Relaxed structures: Fd-3m LaRh2(111) on P-3m1 PtSe2(0001)

4 cells of LaRh2(111) on 9 of PtSe2(0001), with [01-1] along [11-20]; the film is strained by +3.7% and +3.7% in the plane and −3.3% along its normal. The learned potential PET-MAD placed the film on the substrate, for up to three pairs of terminations. DFT then relaxed up to 6 Å on each side of the interface, with the rest of the substrate held and the rest of the film rigid, and the same atoms of each slab alone.

The strained slab of Fd-3m LaRh2(111) alone (24 La and 48 Rh atoms), relaxed in r2SCAN+rVV10:
72
Lattice="11.1908 0 0 -5.5954 9.6915 0 0 0 25.6" pbc="T T F"
Rh 3.038 0.357 6.842
Rh 8.354 0.796 6.84
Rh 0.235 5.202 6.842
Rh 5.561 5.643 6.841
La 8.346 3.198 7.044
La 5.581 8.045 7.044
La 2.303 3.948 7.059
La -0.478 8.8 7.066
Rh 1.341 1.335 8.844
Rh 5.555 3.713 8.847
Rh -1.457 6.182 8.842
Rh 2.755 8.559 8.846
Rh -0.121 3.715 8.937
Rh 4.111 6.12 8.949
Rh -2.918 8.562 8.936
Rh 6.905 1.272 8.95
Rh 9.781 1.287 8.966
Rh 4.15 1.363 8.956
Rh 6.988 6.13 8.967
Rh 1.355 6.207 8.954
La 2.81 3.729 10.473
La 8.364 3.789 10.466
La 0.01 8.572 10.474
La 5.563 8.633 10.465
Rh 0.03 2.125 11.01
Rh 5.596 2.167 11.017
Rh -2.766 6.973 11.01
Rh 2.798 7.012 11.016
La 2.8 0.515 11.5
La 8.385 0.541 11.502
La 0.004 5.36 11.499
La 5.589 5.388 11.502
Rh 0.01 0.54 13.149
Rh 5.606 0.54 13.149
Rh -1.399 2.961 13.142
Rh 1.396 2.958 13.142
Rh 4.197 2.961 13.142
Rh 6.992 2.958 13.142
Rh -2.787 5.386 13.149
Rh 2.808 5.386 13.149
Rh -4.196 7.806 13.142
Rh -1.401 7.804 13.142
Rh 1.399 7.806 13.142
Rh 4.194 7.804 13.142
La 2.799 0.53 14.795
La 8.394 0.53 14.795
La 0.001 5.375 14.795
La 5.596 5.375 14.795
Rh 2.8 3.763 15.331
Rh 8.395 3.763 15.331
Rh 0.002 8.609 15.331
Rh 5.598 8.609 15.331
La 0 2.146 15.596
La 5.596 2.146 15.596
La -2.797 6.991 15.596
La 2.798 6.991 15.596
Rh 2.802 2.125 17.379
Rh 8.398 2.125 17.379
Rh -1.374 4.591 17.375
Rh 1.379 4.593 17.376
Rh 4.221 4.591 17.375
Rh 6.974 4.593 17.376
Rh 0.004 6.97 17.379
Rh 5.6 6.97 17.379
Rh -4.172 9.437 17.375
Rh -1.419 9.439 17.376
Rh 1.424 9.437 17.375
Rh 4.177 9.439 17.376
La 0.003 2.166 18.728
La 5.599 2.166 18.728
La -2.795 7.012 18.728
La 2.801 7.012 18.728

The interface (24 La, 27 Pt, 48 Rh and 54 Se atoms), relaxed in r2SCAN+rVV10:
153
Lattice="11.1908 0 0 -5.5954 9.6915 0 0 0 40.96" pbc="T T F"
Se 1.87 1.076 6.706
Se 5.601 1.076 6.706
Se 9.331 1.076 6.706
Se 0.005 4.306 6.706
Se 3.736 4.306 6.706
Se 7.466 4.306 6.706
Se -1.86 7.537 6.706
Se 1.871 7.537 6.706
Se 5.601 7.537 6.706
Pt -1.86 3.229 8.011
Pt 1.87 3.229 8.011
Pt 5.601 3.229 8.011
Pt -3.725 6.46 8.011
Pt 0.005 6.46 8.011
Pt 3.736 6.46 8.011
Pt -5.59 9.691 8.011
Pt -1.86 9.691 8.011
Pt 1.87 9.691 8.011
Se 0.003 2.152 9.297
Se 3.733 2.152 9.297
Se 7.463 2.152 9.297
Se -1.863 5.383 9.297
Se 1.868 5.383 9.297
Se 5.598 5.383 9.297
Se -3.728 8.614 9.297
Se 0.003 8.614 9.297
Se 3.733 8.614 9.297
Se 1.865 1.077 11.997
Se 5.595 1.077 11.997
Se 9.326 1.077 11.997
Se 0 4.307 11.997
Se 3.73 4.307 11.997
Se 7.461 4.307 11.997
Se -1.865 7.538 11.997
Se 1.865 7.538 11.997
Se 5.595 7.538 11.997
Pt 0 0 13.3
Pt 3.73 0 13.3
Pt 7.461 0 13.3
Pt -1.865 3.231 13.3
Pt 1.865 3.231 13.3
Pt 5.595 3.231 13.3
Pt -3.73 6.461 13.3
Pt 0 6.461 13.3
Pt 3.73 6.461 13.3
Se 0 2.154 14.602
Se 3.73 2.154 14.602
Se 7.461 2.154 14.602
Se -1.865 5.384 14.602
Se 1.865 5.384 14.602
Se 5.595 5.384 14.602
Se -3.73 8.615 14.602
Se 0 8.615 14.602
Se 3.73 8.615 14.602
Se 3.752 4.315 17.098
Se 1.865 1.045 17.178
Se 5.633 1.046 17.181
Se 9.348 1.09 17.232
Se -0.038 4.32 17.212
Se 7.526 4.322 17.224
Se 1.869 7.56 17.192
Se 5.639 7.562 17.206
Se -1.85 7.52 17.266
Pt 1.876 3.23 18.4
Pt 5.624 3.228 18.413
Pt 3.753 6.469 18.43
Pt 0.015 0.012 18.523
Pt 7.495 0.008 18.514
Pt 0.008 6.452 18.537
Pt -1.844 9.684 18.504
Pt -1.847 3.225 18.561
Pt -3.7 6.458 18.553
Se 3.745 2.237 19.715
Se 1.952 5.336 19.752
Se 5.544 5.335 19.771
Se 0.07 2.176 19.862
Se 7.436 2.159 19.872
Se -3.734 8.627 19.938
Se 0.059 8.611 19.917
Se 3.753 8.601 19.868
Se -1.853 5.346 20.018
La 3.826 0.338 21.994
La 9.38 1.058 22.112
La 0.38 6.287 22.108
La 7.083 6.337 22.129
Rh 0.965 1.852 23.77
Rh 6.658 1.863 23.766
Rh -0.384 4.208 23.812
Rh 8.024 4.222 23.818
Rh 5.245 4.282 23.846
Rh -1.792 6.686 23.765
Rh 3.832 6.707 23.794
Rh 5.232 9.045 23.843
Rh 2.431 9.072 23.823
Rh 2.403 4.258 23.868
Rh -3.238 9.024 23.884
Rh -0.301 9.005 23.904
La 3.831 1.991 25.184
La 9.433 1.973 25.353
La 1.09 6.71 25.385
La 6.587 6.714 25.416
Rh 0.995 0.352 25.892
Rh 6.687 0.35 25.889
Rh -1.758 5.124 25.89
Rh 3.843 5.158 25.889
La 1.078 3.523 26.41
La 6.613 3.518 26.402
La 3.843 8.407 26.412
La -1.746 8.42 26.45
Rh -0.356 1.138 28.001
Rh 2.439 1.136 28
Rh 5.24 1.138 28.001
Rh 8.035 1.136 28
Rh -1.745 3.563 28.008
Rh 3.851 3.563 28.008
Rh -3.154 5.984 28.001
Rh -0.358 5.981 28
Rh 2.442 5.984 28.001
Rh 5.237 5.981 28
Rh -4.542 8.409 28.008
Rh 1.053 8.409 28.008
La 1.051 3.555 29.674
La 6.647 3.555 29.674
La -1.746 8.4 29.674
La 3.849 8.4 29.674
Rh 3.845 1.942 30.133
Rh 9.441 1.942 30.133
Rh 1.048 6.787 30.133
Rh 6.643 6.787 30.133
La 1.05 0.322 30.628
La 6.645 0.322 30.628
La -1.748 5.168 30.628
La 3.848 5.168 30.628
Rh 3.854 0.36 32.278
Rh 9.45 0.36 32.278
Rh -0.378 2.724 32.281
Rh 2.47 2.734 32.282
Rh 5.217 2.724 32.281
Rh 8.065 2.734 32.282
Rh 1.057 5.206 32.278
Rh 6.652 5.206 32.278
Rh -3.176 7.57 32.281
Rh -0.328 7.58 32.282
Rh 2.42 7.57 32.281
Rh 5.267 7.58 32.282
La 1.054 0.325 33.967
La 6.649 0.325 33.967
La -1.744 5.171 33.967
La 3.851 5.171 33.967
Rh 1.04 3.566 34.247
Rh 6.635 3.566 34.247
Rh -1.758 8.411 34.247
Rh 3.837 8.411 34.247

The strained slab of Fd-3m LaRh2(111) alone (24 La and 48 Rh atoms), relaxed in r2SCAN+rVV10:
72
Lattice="11.1908 0 0 -5.5954 9.6915 0 0 0 25.6" pbc="T T F"
La 3.102 2.416 6.853
La 8.7 2.408 6.855
La 0.297 7.249 6.852
La 5.911 7.253 6.856
Rh 0.947 2.005 8.291
Rh 6.542 2.005 8.291
Rh -0.4 4.414 8.266
Rh 5.196 4.415 8.267
Rh 2.36 4.47 8.289
Rh 7.954 4.467 8.29
Rh -1.854 6.85 8.291
Rh 3.745 6.852 8.293
Rh -3.191 9.264 8.268
Rh -0.43 9.309 8.288
Rh 2.407 9.265 8.269
Rh 5.165 9.309 8.288
La 3.874 1.955 9.969
La 9.471 1.953 9.97
La 1.073 6.802 9.97
La 6.668 6.8 9.973
Rh 1.062 0.344 10.37
Rh 6.656 0.344 10.37
Rh -1.739 5.189 10.37
Rh 3.857 5.19 10.37
La 1.059 3.581 10.914
La 6.655 3.579 10.915
La -1.741 8.427 10.914
La 3.855 8.425 10.915
Rh -0.344 1.159 12.504
Rh 2.451 1.156 12.503
Rh 5.252 1.159 12.504
Rh 8.047 1.156 12.503
Rh -1.732 3.583 12.51
Rh 3.863 3.583 12.51
Rh -3.141 6.004 12.504
Rh -0.346 6.002 12.503
Rh 2.454 6.004 12.504
Rh 5.249 6.002 12.503
Rh -4.53 8.429 12.51
Rh 1.065 8.429 12.51
La 1.063 3.575 14.177
La 6.659 3.575 14.177
La -1.734 8.421 14.177
La 3.861 8.421 14.177
Rh 3.858 1.962 14.636
Rh 9.453 1.962 14.636
Rh 1.06 6.808 14.636
Rh 6.655 6.808 14.636
La 1.062 0.343 15.131
La 6.658 0.343 15.131
La -1.736 5.188 15.131
La 3.86 5.188 15.131
Rh 3.867 0.38 16.78
Rh 9.462 0.38 16.78
Rh -0.366 2.745 16.784
Rh 5.23 2.745 16.784
Rh 2.482 2.754 16.784
Rh 8.077 2.754 16.784
Rh 1.069 5.226 16.78
Rh 6.664 5.226 16.78
Rh -3.163 7.59 16.784
Rh -0.316 7.6 16.784
Rh 2.432 7.59 16.784
Rh 5.28 7.6 16.784
La 1.066 0.345 18.469
La 6.661 0.345 18.469
La -1.732 5.191 18.469
La 3.864 5.191 18.469
Rh 1.052 3.586 18.75
Rh 6.647 3.586 18.75
Rh -1.746 8.432 18.75
Rh 3.85 8.432 18.75
